Relaxed structures from a DFT study of SiCl3N(CH3)2 adsorbed on Si-terminated TaSi2(10-12)

They can include metastable forms and reference structures, such as a clean host or a free molecule. Learned potentials proposed many of the starting structures, and made any amorphous part.

A slab (C2Cl3H6NSi61Ta27), relaxed in rev-vdW-DF2 with the first 45 atoms held:
100
Lattice="14.3049 0 0 -4.6427 10.6756 0 0 0 25" pbc="T T F"
Si 10.787 1.638 6
Si 6.519 2.264 6.038
Si -0.298 5.197 6
Si 9.74 5.822 6.038
Si 2.923 8.755 6
Si -1.344 9.381 6.038
Si 13.721 0.529 6.488
Si 2.636 4.087 6.488
Si 5.857 7.646 6.488
Ta 8.317 0.564 6.88
Si 4.068 1.101 6.86
Ta 11.538 4.123 6.88
Si 7.289 4.66 6.86
Ta 0.454 7.681 6.88
Si 10.509 8.218 6.86
Ta 0.257 3.004 7.31
Ta 3.478 6.563 7.31
Ta 6.698 10.121 7.31
Ta 1.67 0.107 7.74
Ta 4.891 3.665 7.74
Ta 8.112 7.224 7.74
Si 9.069 3.049 7.759
Si -2.015 6.607 7.759
Si 1.205 10.166 7.759
Si 12.182 1.921 8.132
Si 1.098 5.48 8.132
Si 4.319 9.038 8.132
Si 6.761 2.045 8.581
Si 2.493 2.671 8.62
Si 9.981 5.604 8.581
Si 5.714 6.229 8.62
Si -1.103 9.162 8.581
Si 8.935 9.788 8.62
Si 9.695 0.936 9.069
Si -1.389 4.494 9.069
Si 1.831 8.053 9.069
Si 0.042 1.508 9.442
Si 3.263 5.067 9.442
Si 6.483 8.625 9.442
Ta 4.291 0.971 9.461
Ta 7.512 4.53 9.461
Ta 10.733 8.088 9.461
Ta 10.536 3.411 9.891
Ta -0.548 6.97 9.891
Ta 2.672 10.528 9.891
Ta 11.951 0.518 10.303
Si 5.048 3.443 10.312
Ta 0.865 4.069 10.297
Si 8.267 7.001 10.313
Ta 4.086 7.632 10.302
Si -2.815 10.556 10.311
Si 8.18 2.325 10.697
Si 11.396 5.882 10.697
Si 0.316 9.442 10.697
Si 12.775 3.078 11.171
Si 1.693 6.641 11.173
Si 4.913 10.202 11.172
Si 2.702 2.458 11.26
Si 5.922 6.019 11.262
Si 9.138 9.578 11.269
Si 5.646 1.362 11.717
Si 8.875 4.919 11.716
Si -2.214 8.472 11.716
Ta 0.288 1.41 12.019
Ta 3.508 4.968 12.026
Ta 6.729 8.53 12.024
Si 10.392 1.925 12.203
Si -0.687 5.491 12.201
Si 2.541 9.044 12.213
Ta 3.325 0.229 12.385
Ta 6.548 3.789 12.388
Ta 9.766 7.346 12.388
Ta 7.912 0.916 12.838
Ta 11.15 4.464 12.83
Ta 0.048 8.032 12.841
Si 12.194 0.304 12.937
Si 1.105 3.845 12.923
Si 4.347 7.391 12.942
Si 4.152 2.669 13.241
Si 7.381 6.231 13.237
Si -3.695 9.785 13.233
Si 12.838 2.68 13.618
Si 8.875 3.319 13.623
Si 1.696 6.222 13.577
Si -2.219 6.86 13.627
Si 4.917 9.779 13.576
Si 1.003 10.431 13.622
H 1.292 2.924 15.57
H 0.973 1.19 15.793
H -0.438 4.55 15.843
N -0.686 2.476 16.147
C 0.764 2.188 16.196
Cl 8.481 10.097 16.315
Cl 10.657 1.667 16.531
C -0.961 3.875 16.54
H 12.269 4.088 16.475
Si 12.614 1.292 16.946
H 1.154 2.262 17.227
H -0.607 4.078 17.566
Cl 12.889 1.388 18.979

A slab (C2Cl3H6NSi61Ta27), relaxed in rev-vdW-DF2 with the first 45 atoms held:
100
Lattice="14.3049 0 0 -4.6427 10.6756 0 0 0 25" pbc="T T F"
Si 10.787 1.638 6
Si 6.519 2.264 6.038
Si -0.298 5.197 6
Si 9.74 5.822 6.038
Si 2.923 8.755 6
Si -1.344 9.381 6.038
Si 13.721 0.529 6.488
Si 2.636 4.087 6.488
Si 5.857 7.646 6.488
Ta 8.317 0.564 6.88
Si 4.068 1.101 6.86
Ta 11.538 4.123 6.88
Si 7.289 4.66 6.86
Ta 0.454 7.681 6.88
Si 10.509 8.218 6.86
Ta 0.257 3.004 7.31
Ta 3.478 6.563 7.31
Ta 6.698 10.121 7.31
Ta 1.67 0.107 7.74
Ta 4.891 3.665 7.74
Ta 8.112 7.224 7.74
Si 9.069 3.049 7.759
Si -2.015 6.607 7.759
Si 1.205 10.166 7.759
Si 12.182 1.921 8.132
Si 1.098 5.48 8.132
Si 4.319 9.038 8.132
Si 6.761 2.045 8.581
Si 2.493 2.671 8.62
Si 9.981 5.604 8.581
Si 5.714 6.229 8.62
Si -1.103 9.162 8.581
Si 8.935 9.788 8.62
Si 9.695 0.936 9.069
Si -1.389 4.494 9.069
Si 1.831 8.053 9.069
Si 0.042 1.508 9.442
Si 3.263 5.067 9.442
Si 6.483 8.625 9.442
Ta 4.291 0.971 9.461
Ta 7.512 4.53 9.461
Ta 10.733 8.088 9.461
Ta 10.536 3.411 9.891
Ta -0.548 6.97 9.891
Ta 2.672 10.528 9.891
Ta 11.949 0.515 10.302
Si 5.048 3.441 10.311
Ta 0.866 4.076 10.301
Si 8.269 7.001 10.312
Ta 4.087 7.629 10.298
Si -2.818 10.559 10.313
Si 8.179 2.325 10.697
Si 11.401 5.883 10.696
Si 0.311 9.443 10.697
Si 12.776 3.086 11.174
Si 1.691 6.638 11.169
Si 4.914 10.199 11.173
Si 2.699 2.46 11.265
Si 5.921 6.018 11.263
Si 9.142 9.576 11.26
Si 5.648 1.357 11.716
Si 8.869 4.919 11.715
Si -2.211 8.478 11.718
Ta 0.287 1.413 12.023
Ta 3.508 4.969 12.021
Ta 6.728 8.526 12.027
Si 10.403 1.927 12.212
Si -0.693 5.486 12.201
Si 2.536 9.045 12.204
Ta 3.323 0.23 12.389
Ta 6.546 3.787 12.385
Ta 9.768 7.348 12.388
Ta 7.912 0.915 12.839
Ta 11.133 4.476 12.841
Ta 0.064 8.023 12.828
Si 12.211 0.267 12.943
Si 1.11 3.862 12.926
Si 4.327 7.395 12.934
Si 4.168 2.67 13.233
Si 7.379 6.227 13.238
Si -3.708 9.789 13.237
Si 12.763 2.645 13.576
Si 8.865 3.314 13.622
Si 1.748 6.24 13.613
Si -2.21 6.875 13.626
Si 4.906 9.771 13.577
Si 1.001 10.423 13.621
H 1.605 3.547 15.63
H -0.098 5.208 15.88
H 3.314 3.923 15.962
N 1.96 5.546 16.197
C 2.284 4.109 16.291
Cl 4.992 6.155 16.311
H 0.298 6.855 16.423
Cl 2.662 8.544 16.525
C 0.547 5.794 16.554
Si 3.113 6.606 16.963
H 2.154 3.734 17.323
H 0.339 5.492 17.596
Cl 3.055 6.366 19.002

A slab (C2Cl3H6NSi61Ta27), relaxed in rev-vdW-DF2 with the first 45 atoms held:
100
Lattice="14.3049 0 0 -4.6427 10.6756 0 0 0 25" pbc="T T F"
Si 10.787 1.638 6
Si 6.519 2.264 6.038
Si -0.298 5.197 6
Si 9.74 5.822 6.038
Si 2.923 8.755 6
Si -1.344 9.381 6.038
Si 13.721 0.529 6.488
Si 2.636 4.087 6.488
Si 5.857 7.646 6.488
Ta 8.317 0.564 6.88
Si 4.068 1.101 6.86
Ta 11.538 4.123 6.88
Si 7.289 4.66 6.86
Ta 0.454 7.681 6.88
Si 10.509 8.218 6.86
Ta 0.257 3.004 7.31
Ta 3.478 6.563 7.31
Ta 6.698 10.121 7.31
Ta 1.67 0.107 7.74
Ta 4.891 3.665 7.74
Ta 8.112 7.224 7.74
Si 9.069 3.049 7.759
Si -2.015 6.607 7.759
Si 1.205 10.166 7.759
Si 12.182 1.921 8.132
Si 1.098 5.48 8.132
Si 4.319 9.038 8.132
Si 6.761 2.045 8.581
Si 2.493 2.671 8.62
Si 9.981 5.604 8.581
Si 5.714 6.229 8.62
Si -1.103 9.162 8.581
Si 8.935 9.788 8.62
Si 9.695 0.936 9.069
Si -1.389 4.494 9.069
Si 1.831 8.053 9.069
Si 0.042 1.508 9.442
Si 3.263 5.067 9.442
Si 6.483 8.625 9.442
Ta 4.291 0.971 9.461
Ta 7.512 4.53 9.461
Ta 10.733 8.088 9.461
Ta 10.536 3.411 9.891
Ta -0.548 6.97 9.891
Ta 2.672 10.528 9.891
Ta 11.951 0.519 10.306
Si 5.049 3.443 10.311
Ta 0.865 4.069 10.297
Si 8.266 7.002 10.313
Ta 4.086 7.632 10.302
Si -2.816 10.558 10.311
Si 8.18 2.326 10.697
Si 11.396 5.883 10.698
Si 0.317 9.442 10.697
Si 12.774 3.079 11.171
Si 1.694 6.641 11.172
Si 4.915 10.204 11.173
Si 2.703 2.457 11.257
Si 5.923 6.019 11.26
Si 9.139 9.579 11.267
Si 5.647 1.362 11.717
Si 8.875 4.919 11.714
Si -2.211 8.471 11.709
Ta 0.288 1.413 12.023
Ta 3.508 4.968 12.026
Ta 6.73 8.53 12.026
Si 10.394 1.922 12.207
Si -0.683 5.488 12.205
Si 2.541 9.043 12.209
Ta 3.325 0.229 12.385
Ta 6.547 3.79 12.387
Ta 9.765 7.348 12.39
Ta 7.911 0.915 12.837
Ta 11.149 4.467 12.832
Ta 0.05 8.031 12.84
Si 12.198 0.303 12.942
Si 1.116 3.839 12.922
Si 4.348 7.38 12.943
Si 4.149 2.667 13.241
Si 7.381 6.229 13.236
Si -3.688 9.779 13.225
Si 12.843 2.697 13.618
Si 8.87 3.319 13.618
Si 1.69 6.217 13.576
Si -2.217 6.871 13.619
Si 4.891 9.754 13.573
Si 1.003 10.43 13.621
H 0.53 0.799 15.571
H 1.143 3.061 15.728
H 13.22 0.229 16.065
N -0.781 2.332 16.173
H -0.036 4.324 16.184
C -0.285 0.946 16.296
Cl 10.597 1.38 16.415
C 0.308 3.304 16.404
Cl 11.488 4.588 16.798
Si 12.053 2.649 17.06
H 0.104 0.744 17.31
H 0.678 3.259 17.444
Cl 12.358 2.329 19.067

A slab (C2Cl3H6NSi61Ta27), relaxed in rev-vdW-DF2 with the first 45 atoms held:
100
Lattice="14.3049 0 0 -4.6427 10.6756 0 0 0 25" pbc="T T F"
Si 10.787 1.638 6
Si 6.519 2.264 6.038
Si -0.298 5.197 6
Si 9.74 5.822 6.038
Si 2.923 8.755 6
Si -1.344 9.381 6.038
Si 13.721 0.529 6.488
Si 2.636 4.087 6.488
Si 5.857 7.646 6.488
Ta 8.317 0.564 6.88
Si 4.068 1.101 6.86
Ta 11.538 4.123 6.88
Si 7.289 4.66 6.86
Ta 0.454 7.681 6.88
Si 10.509 8.218 6.86
Ta 0.257 3.004 7.31
Ta 3.478 6.563 7.31
Ta 6.698 10.121 7.31
Ta 1.67 0.107 7.74
Ta 4.891 3.665 7.74
Ta 8.112 7.224 7.74
Si 9.069 3.049 7.759
Si -2.015 6.607 7.759
Si 1.205 10.166 7.759
Si 12.182 1.921 8.132
Si 1.098 5.48 8.132
Si 4.319 9.038 8.132
Si 6.761 2.045 8.581
Si 2.493 2.671 8.62
Si 9.981 5.604 8.581
Si 5.714 6.229 8.62
Si -1.103 9.162 8.581
Si 8.935 9.788 8.62
Si 9.695 0.936 9.069
Si -1.389 4.494 9.069
Si 1.831 8.053 9.069
Si 0.042 1.508 9.442
Si 3.263 5.067 9.442
Si 6.483 8.625 9.442
Ta 4.291 0.971 9.461
Ta 7.512 4.53 9.461
Ta 10.733 8.088 9.461
Ta 10.536 3.411 9.891
Ta -0.548 6.97 9.891
Ta 2.672 10.528 9.891
Ta 11.951 0.519 10.303
Si 5.048 3.444 10.312
Ta 0.865 4.069 10.297
Si 8.267 7.001 10.313
Ta 4.086 7.632 10.302
Si -2.815 10.557 10.311
Si 8.18 2.325 10.697
Si 11.396 5.882 10.696
Si 0.317 9.442 10.697
Si 12.775 3.078 11.17
Si 1.693 6.641 11.172
Si 4.913 10.202 11.172
Si 2.702 2.458 11.26
Si 5.922 6.019 11.262
Si 9.138 9.579 11.269
Si 5.646 1.362 11.717
Si 8.875 4.92 11.716
Si -2.215 8.473 11.716
Ta 0.288 1.41 12.019
Ta 3.508 4.968 12.026
Ta 6.729 8.531 12.024
Si 10.391 1.925 12.202
Si -0.687 5.491 12.2
Si 2.541 9.044 12.213
Ta 3.325 0.229 12.385
Ta 6.548 3.789 12.388
Ta 9.766 7.346 12.388
Ta 7.911 0.916 12.838
Ta 11.15 4.465 12.829
Ta 0.048 8.032 12.841
Si 12.193 0.307 12.938
Si 1.105 3.846 12.921
Si 4.347 7.392 12.942
Si 4.152 2.669 13.241
Si 7.381 6.231 13.237
Si -3.695 9.785 13.233
Si 12.843 2.687 13.621
Si 8.875 3.32 13.622
Si 1.697 6.224 13.577
Si -2.219 6.86 13.627
Si 4.918 9.78 13.576
Si 1.003 10.432 13.622
H 1.283 2.964 15.563
H 0.971 1.227 15.775
H -0.456 4.581 15.832
N -0.696 2.504 16.127
C 0.755 2.223 16.183
Cl 8.486 10.123 16.311
Cl 10.652 1.683 16.526
C -0.977 3.902 16.526
H 12.252 4.11 16.46
Si 12.611 1.317 16.935
H 1.139 2.292 17.217
H -0.625 4.1 17.553
Cl 12.899 1.425 18.966

A slab (C2Cl3H6NSi61Ta27), relaxed in rev-vdW-DF2 with the first 45 atoms held:
100
Lattice="14.3049 0 0 -4.6427 10.6756 0 0 0 25" pbc="T T F"
Si 10.787 1.638 6
Si 6.519 2.264 6.038
Si -0.298 5.197 6
Si 9.74 5.822 6.038
Si 2.923 8.755 6
Si -1.344 9.381 6.038
Si 13.721 0.529 6.488
Si 2.636 4.087 6.488
Si 5.857 7.646 6.488
Ta 8.317 0.564 6.88
Si 4.068 1.101 6.86
Ta 11.538 4.123 6.88
Si 7.289 4.66 6.86
Ta 0.454 7.681 6.88
Si 10.509 8.218 6.86
Ta 0.257 3.004 7.31
Ta 3.478 6.563 7.31
Ta 6.698 10.121 7.31
Ta 1.67 0.107 7.74
Ta 4.891 3.665 7.74
Ta 8.112 7.224 7.74
Si 9.069 3.049 7.759
Si -2.015 6.607 7.759
Si 1.205 10.166 7.759
Si 12.182 1.921 8.132
Si 1.098 5.48 8.132
Si 4.319 9.038 8.132
Si 6.761 2.045 8.581
Si 2.493 2.671 8.62
Si 9.981 5.604 8.581
Si 5.714 6.229 8.62
Si -1.103 9.162 8.581
Si 8.935 9.788 8.62
Si 9.695 0.936 9.069
Si -1.389 4.494 9.069
Si 1.831 8.053 9.069
Si 0.042 1.508 9.442
Si 3.263 5.067 9.442
Si 6.483 8.625 9.442
Ta 4.291 0.971 9.461
Ta 7.512 4.53 9.461
Ta 10.733 8.088 9.461
Ta 10.536 3.411 9.891
Ta -0.548 6.97 9.891
Ta 2.672 10.528 9.891
Ta 11.95 0.517 10.301
Si 5.048 3.443 10.312
Ta 0.866 4.07 10.297
Si 8.267 7.001 10.313
Ta 4.086 7.632 10.302
Si -2.816 10.558 10.311
Si 8.18 2.324 10.696
Si 11.396 5.884 10.697
Si 0.316 9.442 10.697
Si 12.776 3.08 11.169
Si 1.694 6.64 11.173
Si 4.913 10.203 11.174
Si 2.699 2.459 11.264
Si 5.921 6.018 11.26
Si 9.141 9.577 11.266
Si 5.648 1.36 11.715
Si 8.873 4.92 11.717
Si -2.216 8.474 11.717
Ta 0.287 1.411 12.021
Ta 3.507 4.967 12.027
Ta 6.729 8.53 12.023
Si 10.391 1.927 12.201
Si -0.684 5.487 12.204
Si 2.54 9.044 12.212
Ta 3.325 0.229 12.385
Ta 6.548 3.789 12.388
Ta 9.764 7.347 12.389
Ta 7.912 0.917 12.84
Ta 11.148 4.465 12.828
Ta 0.049 8.032 12.839
Si 12.195 0.302 12.926
Si 1.106 3.837 12.934
Si 4.347 7.384 12.943
Si 4.159 2.668 13.238
Si 7.376 6.23 13.237
Si -3.696 9.787 13.235
Si 12.83 2.681 13.613
Si 8.874 3.317 13.625
Si 1.687 6.214 13.576
Si -2.219 6.864 13.622
Si 4.9 9.762 13.576
Si 1.001 10.431 13.622
H 12.587 0.009 15.653
H 10.952 1.733 15.898
H 0.008 0.323 15.967
N 13.024 1.997 16.203
C 13.294 0.549 16.304
Cl 1.769 2.5 16.291
H 11.413 3.368 16.429
Cl -0.477 4.969 16.514
C 11.622 2.299 16.566
Si -0.087 3.019 16.956
H 13.16 0.185 17.339
H 11.408 2.011 17.61
Cl -0.137 2.789 18.997
